Relaxed crystal structures

In2Zr3TiS8 (R-3m), relaxed in r2SCAN:
{"group": "R-3m", "cell": {"a": 7.243, "c": 22.961}, "sites": [["In", "6c", 0, 0, 0.3367], ["Zr", "9d", 0.5, 0, 0.5], ["Ti", "3b", 0, 0, 0.5], ["S", "6c", 0, 0, 0.1022], ["S", "18h", 0.1628, 0.8372, 0.4356]]}

In3Ti2S8 (Imm2), relaxed in r2SCAN:
{"group": "Imm2", "cell": {"a": 7.523, "b": 7.251, "c": 10.578}, "sites": [["In", "2a", 0, 0, 0], ["In", "4c", 0.2406, 0, 0.3722], ["Ti", "4d", 0, 0.2175, 0.5982], ["S", "4c", 0.2321, 0, 0.6251], ["S", "4d", 0, 0.2526, 0.3776], ["S", "4d", 0, 0.2632, 0.8498], ["S", "4c", 0.2823, 0, 0.1213]]}

InTi2S4 (Fd-3m), relaxed in r2SCAN:
{"group": "Fd-3m", "origin": 2, "cell": {"a": 10.487}, "sites": [["In", "8a", 0.125, 0.125, 0.125], ["Ti", "16d", 0.5, 0.5, 0.5], ["S", "32e", 0.261, 0.261, 0.261]]}

In2Ti2VS6 (P-31m), relaxed in r2SCAN:
{"group": "P-31m", "cell": {"a": 5.974, "c": 7.69}, "sites": [["V", "1a", 0, 0, 0], ["Ti", "2c", "1/3", "2/3", 0], ["In", "2d", "1/3", "2/3", 0.5], ["S", "6k", 0.3354, 0, 0.184]]}

PbInTiS4 (Pnma), relaxed in r2SCAN:
{"group": "Pnma", "cell": {"a": 11.758, "b": 3.718, "c": 13.533}, "sites": [["Pb", "4c", 0.7409, 0.25, 0.6751], ["Ti", "4c", 0.4315, 0.25, 0.0843], ["In", "4c", 0.4296, 0.25, 0.6146], ["S", "4c", 0.2185, 0.25, 0.1541], ["S", "4c", 0.124, 0.25, 0.4721], ["S", "4c", 0.5313, 0.25, 0.793], ["S", "4c", 0.414, 0.25, 0.423]]}

In7V4Se14 (P3), relaxed in r2SCAN:
{"group": "P3", "cell": {"a": 7.018, "c": 16.671}, "sites": [["V", "1a", 0, 0, 0], ["V", "3d", 0.5148, 0.0306, 0.0158], ["Se", "1b", "1/3", "2/3", 0.0937], ["Se", "3d", 0.8374, 0.1616, 0.1053], ["Se", "1c", "2/3", "1/3", 0.9165], ["Se", "3d", 0.1683, 0.8297, 0.9266], ["In", "1c", "2/3", "1/3", 0.227], ["Se", "3d", 0.3325, -0.0009, 0.3901], ["In", "3d", 0.6667, 0.0009, 0.4667], ["In", "3d", 0.6666, 0.0003, 0.6347], ["Se", "3d", 0.3333, 0, 0.7091]]}

Sc2In3Ti6S16 (R3m), relaxed in r2SCAN:
{"group": "R3m", "cell": {"a": 7.347, "c": 36.657}, "sites": [["Sc", "3a", 0, 0, 0], ["Sc", "3a", 0, 0, 0.505], ["In", "3a", 0, 0, 0.6845], ["In", "3a", 0, 0, 0.1869], ["In", "3a", 0, 0, 0.8112], ["Ti", "9b", 0.1774, 0.8226, 0.0827], ["Ti", "9b", 0.5206, 0.4794, 0.2546], ["S", "3a", 0, 0, 0.618], ["S", "3a", 0, 0, 0.3784], ["S", "3a", 0, 0, 0.1191], ["S", "3a", 0, 0, 0.8794], ["S", "9b", 0.8435, 0.1565, 0.0461], ["S", "9b", 0.1596, 0.8404, 0.9583], ["S", "9b", 0.1775, 0.8225, 0.2147], ["S", "9b", 0.4841, 0.5159, 0.1244]]}

InTi2Se4 (Fd-3m), relaxed in r2SCAN:
{"group": "Fd-3m", "origin": 2, "cell": {"a": 11.043}, "sites": [["In", "8a", 0.125, 0.125, 0.125], ["Ti", "16d", 0.5, 0.5, 0.5], ["Se", "32e", 0.2614, 0.2614, 0.2614]]}

AgIn6Ti16Se32 (R3m), relaxed in r2SCAN:
{"group": "R3m", "cell": {"a": 15.433, "c": 19.004}, "sites": [["Ag", "3a", 0, 0, 0.25], ["In", "9b", 0.1615, 0.8385, 0.3318], ["In", "9b", 0.1727, 0.8273, 0.5858], ["Ti", "3a", 0, 0, 0.6218], ["Ti", "9b", 0.9233, 0.0767, 0.4632], ["Ti", "9b", 0.8306, 0.1694, 0.2917], ["Ti", "9b", 0.073, 0.927, 0.7901], ["Ti", "18c", 0.6709, 0.0976, 0.4547], ["Se", "3a", 0, 0, 0.874], ["Se", "9b", 0.0849, 0.9151, 0.0378], ["Se", "9b", 0.1674, 0.8326, 0.1963], ["Se", "9b", 0.2553, 0.7447, 0.375], ["Se", "18c", 0.2567, 0.2383, 0.3807], ["Se", "3a", 0, 0, 0.3849], ["Se", "9b", 0.909, 0.091, 0.2067], ["Se", "9b", 0.1652, 0.8348, 0.7206], ["Se", "9b", 0.0792, 0.9208, 0.5412], ["Se", "18c", 0.3498, 0.4264, 0.5324]]}
